Relaxed structures from a DFT study of the Si vacancy at the C core of the Frank partial of vacancy type in SiC (P63mc)

They can include metastable forms and reference structures, such as a clean host or a free molecule. Learned potentials proposed many of the starting structures, and made any amorphous part.

The defect in the dipole's cell (C360Si359), relaxed in r2SCAN:
719
Lattice="15.9459 -19.0004 0.0069 16.0182 19.0004 0.1043 0 0 12.3107" pbc="T T T"
Si 19.473 -8.435 0.045
C 14.19 -6.481 0.049
Si 10.647 -5.573 0.026
Si 7.125 5.745 0.048
C 19.479 -6.547 0.067
Si 15.976 -5.925 0.065
Si 21.233 -5.866 0.07
C 16.021 -4.054 0.099
C 21.249 -3.999 0.089
C 10.68 -3.716 0.078
Si 17.785 -3.436 0.103
Si 12.499 -3.294 0.101
C 17.86 -1.562 0.141
Si 16.117 -0.931 0.149
Si 21.354 -0.914 0.144
Si 10.79 -0.813 0.12
C 10.804 1.014 0.138
C 14.303 3.419 0.139
C 19.496 3.421 0.144
Si 10.8 3.821 0.105
Si 21.252 3.988 0.139
Si 16.042 4.062 0.136
C 10.707 5.647 0.08
C 21.28 5.848 0.102
C 16.017 5.934 0.109
Si 12.48 6.399 0.094
Si 17.778 6.572 0.107
C 7.132 7.653 0.054
C 12.476 8.269 0.081
C 17.772 8.463 0.086
Si 10.664 8.69 0.071
Si 15.997 9.082 0.084
C 12.574 -1.444 0.182
C 16.119 0.935 0.181
Si 14.387 1.56 0.186
Si 19.538 1.551 0.21
C 21.274 0.915 0.295
Si 6.327 0.202 1.306
C 25.261 0.459 1.345
C 4.466 -0.369 1.437
Si 0.793 0.32 1.446
C 16.791 -16.756 1.482
C 18.626 -14.205 1.525
C 13.238 -14.039 1.505
Si 15.037 -13.489 1.518
Si 20.414 -13.524 1.545
C 15.045 -11.57 1.544
C 9.733 -11.101 1.522
Si 13.288 -10.821 1.538
C 7.943 -8.394 1.509
Si 11.512 -8.146 1.543
C 6.15 -5.695 1.492
Si 7.955 -5.247 1.479
C 7.969 -3.355 1.453
C 2.616 -2.913 1.464
Si 4.443 -2.325 1.45
Si 24.226 -1.103 1.536
C 30.894 -0.307 1.549
Si 27.189 0.53 1.482
C 6.382 2.253 1.489
Si 2.677 2.872 1.483
C 20.405 -11.593 1.569
Si 18.61 -10.998 1.56
C 18.599 -9.098 1.578
C 13.265 -8.929 1.555
C 23.926 -8.747 1.593
Si 16.829 -8.455 1.575
Si 22.119 -8.307 1.59
C 16.841 -6.565 1.599
C 22.116 -6.439 1.605
C 11.513 -6.265 1.562
Si 18.607 -5.937 1.609
Si 13.328 -5.818 1.585
Si 23.864 -5.711 1.596
C 18.641 -4.063 1.635
C 13.377 -3.962 1.623
C 23.841 -3.891 1.594
Si 15.162 -3.407 1.637
Si 20.391 -3.405 1.636
Si 9.781 -3.04 1.611
Si 25.495 -2.976 1.589
C 29.108 -2.933 1.569
C 27.37 2.519 1.565
Si 29.193 3.025 1.581
Si 8.097 3.222 1.568
Si 23.881 3.798 1.575
C 8.062 5.163 1.567
C 23.937 5.644 1.588
C 13.375 5.848 1.641
C 18.645 5.931 1.649
Si 25.758 6.002 1.604
Si 9.786 6.101 1.619
Si 15.132 6.541 1.644
Si 20.42 6.506 1.639
C 9.801 7.984 1.61
Si 7.986 8.375 1.591
C 15.127 8.426 1.625
C 20.42 8.387 1.622
Si 23.996 8.719 1.613
Si 13.335 8.95 1.62
Si 18.658 9.073 1.622
C 13.321 10.847 1.602
C 18.639 10.969 1.607
Si 11.512 11.303 1.595
Si 22.197 11.403 1.609
Si 16.857 11.631 1.603
C 11.495 13.217 1.585
C 16.835 13.551 1.587
Si 13.216 14.09 1.58
Si 18.631 14.164 1.586
Si 14.971 16.754 1.562
C 15.236 -1.538 1.675
C 20.484 -1.544 1.676
Si 13.493 -0.902 1.69
Si 18.723 -0.936 1.682
C 13.473 0.944 1.691
C 18.692 0.929 1.738
Si 11.708 1.527 1.718
Si 16.955 1.565 1.712
C 11.669 3.344 1.664
C 16.9 3.441 1.678
C 22.096 3.358 1.682
Si 13.416 3.997 1.668
Si 18.646 4.056 1.678
C 9.795 -1.175 1.837
Si 22.169 1.513 1.872
C 8.632 -0.352 2.341
C 7.243 -0.693 2.752
Si 24.481 1.273 2.83
C 14.046 -16.693 3.012
Si 15.881 -16.1 3.024
Si 12.386 -13.298 3.048
Si 8.845 -7.857 3.049
C 8.827 -5.96 3.035
Si 5.29 -4.983 3.025
C 5.303 -3.058 3.003
Si 7.123 -2.615 2.958
C 1.706 -0.33 2.987
C 28.061 -0.27 3.045
Si 3.547 0.293 2.963
C 3.599 2.23 3.016
Si 5.424 2.899 3.029
C 15.92 -14.174 3.053
Si 17.719 -13.559 3.066
C 17.72 -11.639 3.093
C 12.387 -11.384 3.073
Si 15.945 -10.969 3.088
Si 21.272 -10.896 3.112
Si 10.639 -10.57 3.064
C 15.935 -9.072 3.107
C 21.257 -9.004 3.124
C 10.6 -8.68 3.075
Si 14.176 -8.36 3.099
Si 19.475 -8.438 3.122
Si 24.799 -8.04 3.133
C 14.189 -6.479 3.122
C 19.48 -6.549 3.144
C 24.799 -6.169 3.134
Si 15.976 -5.925 3.139
Si 21.234 -5.867 3.147
Si 10.652 -5.573 3.1
Si 26.52 -5.266 3.131
C 10.694 -3.7 3.15
Si 22.988 -3.317 3.131
C 26.491 -3.337 3.126
Si 28.157 -2.333 3.102
C 23.152 -1.42 3.106
Si 29.963 0.355 3.083
C 24.701 3.091 3.092
Si 26.548 3.324 3.114
C 5.397 4.86 3.074
C 26.606 5.245 3.138
Si 7.138 5.715 3.109
Si 23.079 6.327 3.139
C 7.138 7.632 3.118
C 23.079 8.2 3.15
Si 10.663 8.685 3.149
C 10.664 10.565 3.134
C 15.974 10.981 3.145
Si 14.176 11.555 3.138
Si 19.531 11.573 3.146
C 14.144 13.495 3.122
C 19.51 13.485 3.131
Si 15.925 14.186 3.123
C 15.897 16.114 3.107
Si 17.72 16.744 3.104
C 16.019 -4.052 3.169
C 21.25 -4 3.165
Si 17.784 -3.435 3.177
Si 12.533 -3.33 3.172
C 17.854 -1.56 3.211
C 12.656 -1.501 3.241
Si 16.108 -0.931 3.213
Si 21.355 -0.914 3.219
C 16.09 0.935 3.233
Si 14.343 1.555 3.232
C 8.991 2.865 3.167
C 14.29 3.415 3.209
C 19.497 3.421 3.22
Si 10.735 3.762 3.202
Si 21.253 3.988 3.216
Si 16.033 4.058 3.209
C 10.694 5.614 3.169
C 21.28 5.848 3.18
C 16.013 5.931 3.186
Si 12.465 6.384 3.177
Si 17.775 6.57 3.184
C 12.472 8.259 3.16
C 17.771 8.461 3.165
Si 21.323 8.95 3.158
Si 15.995 9.08 3.162
C 21.3 10.837 3.151
Si 10.95 -0.861 3.308
C 10.996 0.924 3.314
Si 19.54 1.551 3.284
C 21.276 0.915 3.371
Si 9.191 1.043 3.472
Si 6.32 0.204 4.373
C 25.259 0.459 4.423
C 7.99 -3.345 4.527
C 2.617 -2.911 4.543
Si 4.444 -2.331 4.53
C 4.482 -0.375 4.474
Si 0.787 0.32 4.527
C 16.79 -16.755 4.56
C 18.627 -14.204 4.602
C 13.238 -14.039 4.582
Si 15.037 -13.489 4.595
Si 20.417 -13.524 4.622
C 15.045 -11.57 4.621
C 20.408 -11.593 4.645
C 9.733 -11.102 4.599
Si 18.612 -10.999 4.637
Si 13.288 -10.821 4.615
C 13.266 -8.928 4.632
C 7.945 -8.392 4.588
Si 11.512 -8.145 4.62
C 11.514 -6.261 4.638
C 6.159 -5.689 4.569
Si 7.967 -5.245 4.565
C 29.107 -2.933 4.647
Si 24.225 -1.103 4.613
C 30.892 -0.307 4.63
Si 27.188 0.531 4.56
C 6.358 2.268 4.566
C 27.369 2.519 4.643
Si 2.675 2.874 4.561
Si 14.97 16.754 4.642
C 18.599 -9.098 4.655
C 23.925 -8.751 4.668
Si 16.829 -8.456 4.651
Si 22.118 -8.308 4.667
C 16.841 -6.565 4.674
C 22.116 -6.439 4.683
Si 18.607 -5.937 4.684
Si 13.334 -5.827 4.666
Si 23.863 -5.711 4.673
C 18.641 -4.063 4.709
C 13.388 -3.975 4.705
C 23.84 -3.891 4.671
Si 15.173 -3.414 4.716
Si 20.391 -3.405 4.711
Si 9.809 -3.015 4.701
Si 25.494 -2.976 4.667
C 20.484 -1.544 4.749
Si 29.192 3.025 4.659
Si 8.042 3.302 4.696
C 11.679 3.328 4.744
C 16.897 3.44 4.749
Si 23.881 3.798 4.652
Si 13.413 3.996 4.745
C 8.04 5.211 4.674
C 23.937 5.644 4.666
C 13.376 5.847 4.72
C 18.644 5.93 4.726
Si 25.758 6.001 4.681
Si 9.783 6.102 4.704
Si 15.131 6.54 4.722
Si 20.419 6.505 4.717
C 9.802 7.984 4.689
Si 7.985 8.369 4.665
C 15.126 8.425 4.704
C 20.419 8.386 4.701
Si 23.996 8.72 4.691
Si 13.333 8.947 4.697
Si 18.658 9.073 4.702
C 13.32 10.845 4.679
C 18.639 10.969 4.689
Si 11.511 11.302 4.672
Si 22.2 11.405 4.688
Si 16.857 11.631 4.682
C 11.495 13.216 4.663
C 16.835 13.552 4.666
Si 13.216 14.09 4.658
Si 18.632 14.164 4.665
C 15.261 -1.548 4.754
Si 13.531 -0.911 4.779
Si 18.724 -0.937 4.753
C 13.547 0.932 4.791
C 18.687 0.928 4.804
Si 11.808 1.514 4.835
Si 16.948 1.563 4.774
C 22.096 3.357 4.76
Si 18.644 4.054 4.753
C 9.947 -1.177 4.895
Si 22.167 1.512 4.95
C 8.77 -0.094 5.184
C 7.32 -0.576 5.735
Si 24.479 1.274 5.909
Si 7.183 -2.53 6.023
Si 3.572 0.297 6.04
C 14.046 -16.692 6.091
Si 15.881 -16.099 6.103
C 15.92 -14.174 6.13
Si 17.72 -13.558 6.144
Si 12.387 -13.298 6.125
Si 10.639 -10.571 6.141
Si 8.848 -7.853 6.129
C 8.832 -5.955 6.117
Si 5.312 -4.956 6.103
C 5.345 -3.012 6.075
C 1.723 -0.328 6.059
C 28.06 -0.27 6.123
C 3.597 2.231 6.095
Si 5.415 2.901 6.119
C 17.722 -11.639 6.17
C 12.387 -11.384 6.15
Si 15.946 -10.969 6.165
Si 21.267 -10.887 6.191
C 15.936 -9.073 6.184
C 21.252 -8.998 6.202
C 10.601 -8.681 6.152
Si 14.178 -8.364 6.178
Si 19.472 -8.435 6.2
Si 24.798 -8.04 6.209
C 14.193 -6.486 6.201
C 19.477 -6.546 6.222
C 24.798 -6.169 6.211
Si 15.978 -5.928 6.217
Si 21.232 -5.866 6.224
Si 10.659 -5.57 6.182
Si 26.519 -5.266 6.208
C 16.027 -4.057 6.247
C 21.248 -3.999 6.243
C 10.705 -3.702 6.23
Si 22.987 -3.316 6.209
C 26.49 -3.336 6.204
Si 28.157 -2.332 6.181
C 23.15 -1.42 6.183
Si 29.963 0.355 6.163
C 24.701 3.091 6.17
Si 26.547 3.324 6.191
C 5.394 4.866 6.154
C 26.606 5.246 6.216
C 10.697 5.614 6.248
Si 7.125 5.745 6.203
Si 23.078 6.327 6.217
C 7.131 7.653 6.202
C 23.079 8.201 6.228
C 12.472 8.26 6.239
C 17.771 8.462 6.244
Si 10.664 8.687 6.227
Si 21.324 8.952 6.237
Si 15.996 9.081 6.24
C 10.664 10.567 6.211
C 21.303 10.841 6.229
C 15.975 10.983 6.223
Si 14.176 11.556 6.216
Si 19.539 11.582 6.224
C 14.146 13.496 6.2
C 19.526 13.502 6.207
Si 15.927 14.188 6.201
C 15.901 16.117 6.185
Si 17.727 16.747 6.184
Si 17.79 -3.437 6.254
Si 12.544 -3.33 6.254
C 17.873 -1.564 6.287
C 12.688 -1.503 6.326
Si 16.134 -0.934 6.291
Si 21.352 -0.915 6.297
C 16.13 0.932 6.313
Si 14.4 1.556 6.314
C 9.003 2.872 6.252
C 14.302 3.416 6.283
C 19.494 3.42 6.296
Si 10.743 3.757 6.279
Si 21.252 3.987 6.293
Si 16.039 4.06 6.285
C 21.28 5.848 6.257
C 16.017 5.933 6.263
Si 12.466 6.383 6.255
Si 17.777 6.571 6.262
Si 10.978 -0.856 6.397
C 11.054 0.934 6.412
C 21.27 0.915 6.446
Si 19.533 1.549 6.358
Si 9.24 1.041 6.61
C 4.516 -0.358 7.545
Si 6.378 0.245 7.473
C 25.259 0.459 7.501
C 16.792 -16.755 7.638
C 6.166 -5.676 7.647
Si 7.972 -5.222 7.643
C 8.001 -3.313 7.602
C 2.633 -2.902 7.619
Si 4.468 -2.31 7.608
Si 0.798 0.322 7.604
Si 27.187 0.53 7.638
C 6.37 2.288 7.65
Si 2.675 2.873 7.642
C 18.626 -14.204 7.68
C 13.238 -14.038 7.66
Si 15.037 -13.489 7.673
Si 20.413 -13.521 7.701
C 15.046 -11.57 7.699
C 20.405 -11.589 7.723
C 9.733 -11.1 7.677
Si 18.61 -10.997 7.715
Si 13.289 -10.822 7.694
C 18.597 -9.096 7.733
C 13.268 -8.93 7.711
C 23.924 -8.743 7.747
Si 16.828 -8.455 7.73
C 7.945 -8.39 7.666
Si 22.116 -8.304 7.745
Si 11.515 -8.15 7.696
C 11.521 -6.274 7.712
Si 13.336 -5.83 7.744
C 23.84 -3.89 7.749
Si 25.494 -2.975 7.745
C 29.109 -2.931 7.725
Si 24.223 -1.103 7.691
C 30.898 -0.306 7.706
C 27.369 2.52 7.721
Si 29.192 3.026 7.737
Si 23.88 3.798 7.73
C 23.936 5.644 7.744
Si 7.984 8.38 7.744
Si 11.512 11.304 7.749
C 11.495 13.218 7.74
C 16.842 13.557 7.742
Si 13.217 14.091 7.735
Si 18.641 14.173 7.743
Si 14.973 16.755 7.72
C 16.839 -6.565 7.755
C 22.114 -6.436 7.76
Si 18.605 -5.935 7.764
Si 23.863 -5.71 7.75
C 18.639 -4.062 7.79
C 13.399 -3.982 7.782
Si 15.181 -3.416 7.793
Si 20.391 -3.405 7.791
Si 9.82 -2.997 7.783
C 15.295 -1.553 7.828
C 20.485 -1.544 7.831
Si 13.574 -0.911 7.847
Si 18.724 -0.939 7.837
Si 8.067 3.314 7.775
C 11.702 3.342 7.82
C 16.901 3.439 7.828
C 22.094 3.357 7.837
Si 13.428 4.003 7.82
Si 18.647 4.054 7.831
C 8.038 5.227 7.755
C 13.385 5.852 7.797
C 18.646 5.93 7.804
Si 25.758 6.002 7.759
Si 9.785 6.108 7.779
Si 15.137 6.544 7.798
Si 20.42 6.506 7.794
C 9.8 7.99 7.767
C 15.129 8.428 7.781
C 20.42 8.388 7.778
Si 23.997 8.722 7.769
Si 13.335 8.949 7.774
Si 18.66 9.077 7.779
C 13.321 10.847 7.756
C 18.643 10.975 7.765
Si 22.204 11.414 7.766
Si 16.861 11.636 7.759
C 13.607 0.935 7.86
C 18.694 0.926 7.889
Si 11.882 1.53 7.894
Si 16.959 1.561 7.861
C 9.951 -1.154 7.964
Si 22.164 1.512 8.026
C 8.799 -0.036 8.357
C 7.331 -0.537 8.873
Si 24.479 1.273 8.986
Si 7.201 -2.502 9.117
C 1.733 -0.325 9.135
Si 3.595 0.3 9.12
C 14.047 -16.692 9.168
Si 15.882 -16.1 9.181
C 15.92 -14.174 9.209
Si 17.72 -13.559 9.223
Si 12.386 -13.297 9.203
C 17.721 -11.638 9.249
C 12.387 -11.384 9.228
Si 15.945 -10.968 9.243
Si 10.639 -10.568 9.219
C 10.601 -8.678 9.23
Si 8.845 -7.848 9.206
C 8.828 -5.949 9.195
Si 10.661 -5.58 9.248
Si 5.317 -4.944 9.181
C 5.357 -3.001 9.154
C 28.062 -0.269 9.2
Si 29.966 0.356 9.239
C 3.603 2.235 9.174
Si 5.421 2.903 9.196
C 24.7 3.091 9.248
C 5.393 4.873 9.232
Si 21.264 -10.881 9.27
C 15.935 -9.072 9.263
C 21.25 -8.994 9.28
Si 14.176 -8.361 9.258
Si 19.471 -8.433 9.278
Si 24.798 -8.037 9.288
C 14.189 -6.48 9.286
C 19.477 -6.545 9.3
C 24.798 -6.167 9.289
Si 15.975 -5.926 9.299
Si 21.232 -5.865 9.302
Si 26.52 -5.265 9.286
C 16.021 -4.055 9.333
C 21.248 -3.999 9.322
C 10.717 -3.735 9.281
Si 17.787 -3.437 9.337
Si 12.547 -3.327 9.322
Si 22.987 -3.316 9.287
C 26.49 -3.336 9.281
Si 28.158 -2.331 9.258
C 23.151 -1.42 9.262
C 9.039 2.902 9.321
Si 26.547 3.324 9.269
Si 10.759 3.773 9.348
C 26.605 5.246 9.294
C 10.708 5.627 9.324
Si 7.117 5.765 9.273
C 21.28 5.848 9.335
C 16.02 5.934 9.341
Si 23.078 6.327 9.294
Si 12.473 6.391 9.33
Si 17.779 6.573 9.339
C 7.128 7.667 9.28
C 23.079 8.201 9.304
C 12.475 8.265 9.316
C 17.773 8.464 9.32
Si 10.665 8.692 9.302
Si 21.324 8.955 9.313
Si 15.998 9.084 9.316
C 10.664 10.57 9.289
C 21.305 10.844 9.305
C 15.976 10.985 9.3
Si 14.177 11.558 9.292
Si 19.541 11.587 9.301
C 14.148 13.498 9.277
C 19.53 13.507 9.285
Si 15.93 14.19 9.278
C 15.906 16.119 9.261
Si 17.735 16.75 9.26
C 17.866 -1.564 9.376
C 12.732 -1.507 9.369
Si 11.023 -0.862 9.447
Si 16.124 -0.937 9.383
Si 21.353 -0.915 9.377
C 11.17 0.937 9.437
C 16.133 0.93 9.407
Si 19.536 1.549 9.442
Si 14.406 1.555 9.401
C 14.311 3.416 9.364
C 19.495 3.42 9.376
Si 21.252 3.987 9.372
Si 16.046 4.061 9.364
C 21.273 0.915 9.527
Si 9.413 1.103 9.806
C 4.525 -0.358 10.63
Si 6.442 0.233 10.616
C 25.26 0.459 10.578
C 16.794 -16.755 10.716
C 13.238 -14.038 10.738
C 7.944 -8.392 10.741
C 6.162 -5.678 10.725
Si 7.966 -5.21 10.722
C 8.003 -3.304 10.691
C 2.632 -2.902 10.696
Si 4.47 -2.307 10.688
Si 0.801 0.321 10.679
Si 27.188 0.531 10.715
C 6.381 2.304 10.726
Si 2.679 2.872 10.719
C 18.627 -14.204 10.759
Si 15.037 -13.489 10.751
Si 20.415 -13.522 10.78
C 15.045 -11.57 10.777
C 20.406 -11.59 10.803
C 9.733 -11.1 10.754
Si 18.61 -10.997 10.794
Si 13.288 -10.821 10.771
C 18.598 -9.096 10.811
C 13.266 -8.929 10.789
C 23.923 -8.743 10.826
Si 16.828 -8.455 10.809
Si 22.116 -8.304 10.823
Si 11.513 -8.145 10.776
C 16.84 -6.565 10.834
C 22.115 -6.436 10.838
C 11.513 -6.264 10.796
Si 18.605 -5.936 10.843
Si 13.327 -5.817 10.828
Si 23.863 -5.71 10.829
C 23.841 -3.89 10.827
Si 9.848 -3.01 10.812
Si 25.494 -2.975 10.822
C 29.109 -2.931 10.801
Si 24.225 -1.103 10.769
C 30.899 -0.306 10.782
C 27.369 2.52 10.798
Si 29.192 3.026 10.814
Si 8.041 3.367 10.789
Si 23.88 3.798 10.807
C 8.032 5.255 10.822
C 23.936 5.644 10.821
Si 25.758 6.002 10.837
Si 9.784 6.123 10.845
C 9.8 7.998 10.841
Si 7.982 8.381 10.825
Si 23.996 8.721 10.845
C 13.322 10.849 10.834
C 18.642 10.974 10.84
Si 11.512 11.304 10.827
Si 22.203 11.415 10.843
Si 16.86 11.636 10.836
C 11.495 13.218 10.818
C 16.841 13.557 10.82
Si 13.217 14.091 10.812
Si 18.64 14.174 10.82
Si 14.974 16.755 10.795
C 18.64 -4.063 10.87
C 13.377 -3.961 10.876
Si 15.166 -3.412 10.879
Si 20.391 -3.404 10.87
C 15.257 -1.549 10.927
C 20.485 -1.544 10.91
C 10.061 -1.251 10.889
Si 13.517 -0.919 10.943
Si 18.724 -0.937 10.918
Si 11.899 1.53 10.939
Si 16.957 1.564 10.949
C 11.724 3.343 10.901
C 16.9 3.441 10.911
C 22.095 3.357 10.915
Si 13.445 4.01 10.897
Si 18.647 4.055 10.911
C 13.39 5.857 10.873
C 18.646 5.931 10.882
Si 15.141 6.547 10.875
Si 20.42 6.506 10.872
C 15.13 8.43 10.857
C 20.42 8.388 10.854
Si 13.337 8.953 10.85
Si 18.659 9.077 10.855
C 13.601 0.926 10.969
C 18.693 0.928 10.973
Si 22.166 1.512 11.105
C 9.597 1.55 11.864
C 7.13 -0.548 12.139
Si 24.48 1.274 12.064
C 14.047 -16.692 12.245
C 5.34 -3.023 12.234
Si 7.182 -2.469 12.203
C 1.727 -0.328 12.214
Si 3.586 0.292 12.198
Si 15.882 -16.1 12.257
C 15.92 -14.174 12.286
Si 17.719 -13.559 12.3
Si 12.386 -13.298 12.281
C 17.72 -11.638 12.326
C 12.386 -11.384 12.306
Si 15.945 -10.969 12.321
Si 21.267 -10.887 12.349
Si 10.639 -10.569 12.297
C 15.935 -9.072 12.341
C 10.6 -8.679 12.308
Si 14.176 -8.361 12.334
Si 8.843 -7.854 12.281
C 8.822 -5.961 12.268
Si 5.307 -4.953 12.257
Si 28.158 -2.332 12.335
C 23.152 -1.42 12.34
C 28.062 -0.27 12.277
Si 29.965 0.355 12.315
C 3.607 2.23 12.252
C 9.082 2.839 12.287
Si 5.43 2.899 12.27
C 24.701 3.091 12.325
Si 26.547 3.324 12.346
C 5.395 4.866 12.313
C 15.902 16.117 12.338
Si 17.729 16.746 12.335
C 21.253 -8.998 12.357
Si 24.798 -8.038 12.366
C 24.798 -6.168 12.366
Si 26.52 -5.265 12.363
Si 22.988 -3.316 12.365
C 26.491 -3.336 12.359
C 26.605 5.246 12.371
Si 23.078 6.327 12.372
C 23.079 8.2 12.382
Si 21.323 8.952 12.39
C 10.664 10.569 12.367
C 21.302 10.839 12.38
C 15.975 10.983 12.377
Si 14.177 11.557 12.371
Si 19.537 11.582 12.378
C 14.146 13.496 12.355
C 19.522 13.498 12.363
Si 15.928 14.188 12.355
